Relaxed surfaces of Cu3Sb (Pmmn)

Miller indices refer to the conventional cell with roughly a = 4.2 Å, b = 5.4 Å, c = 4.9 Å. A slab's termination, or an adsorbate's site, needn't be the most stable one. Unless it was free, the lattice is the bulk crystal's, which may come from another functional.

A (001) slab (18 Cu and 6 Sb atoms), relaxed in PBEsol:
24
Lattice="4.211 0 0 0 5.3813 0 0 0 27.9032" pbc="T T F"
Sb 1.053 1.345 7.188
Cu 1.053 4.036 7.652
Cu 3.158 2.707 8.179
Cu 3.158 5.365 8.179
Cu 1.053 0.075 9.674
Cu 1.053 2.616 9.674
Cu 3.158 1.345 10.342
Sb 3.158 4.036 10.64
Sb 1.053 1.345 12.224
Cu 1.053 4.036 12.521
Cu 3.158 2.716 13.216
Cu 3.158 5.356 13.216
Cu 1.053 0.025 14.687
Cu 1.053 2.665 14.687
Cu 3.158 1.345 15.382
Sb 3.158 4.036 15.679
Sb 1.053 1.345 17.263
Cu 1.053 4.036 17.561
Cu 3.158 2.765 18.229
Cu 3.158 5.307 18.229
Cu 1.053 0.016 19.725
Cu 1.053 2.674 19.725
Cu 3.158 1.345 20.251
Sb 3.158 4.036 20.715

A (010) slab (18 Cu and 6 Sb atoms), relaxed in PBEsol with the first 8 atoms held:
24
Lattice="4.211 0 0 0 5.0523 0 0 0 29.0982" pbc="T T F"
Sb 1.053 0.767 12.521
Cu 3.158 3.942 12.521
Cu 1.053 3.261 13.847
Cu 3.158 1.791 13.886
Cu 1.053 1.111 15.212
Sb 3.158 4.285 15.212
Cu 3.158 1.791 16.537
Cu 1.053 3.261 16.577
Sb 1.053 1.361 6.883
Cu 3.158 4.944 7.464
Cu 3.158 2.296 8.305
Cu 1.053 3.744 8.351
Cu 1.053 1.277 9.528
Sb 3.158 4.381 9.95
Cu 3.158 1.783 11.058
Cu 1.053 3.186 11.202
Sb 1.053 0.716 17.916
Cu 3.158 3.944 17.967
Cu 1.053 3.232 19.072
Cu 3.158 1.678 19.255
Cu 3.158 3.889 20.537
Cu 1.053 0.205 20.619
Cu 1.053 2.699 21.347
Sb 3.158 1.234 21.881
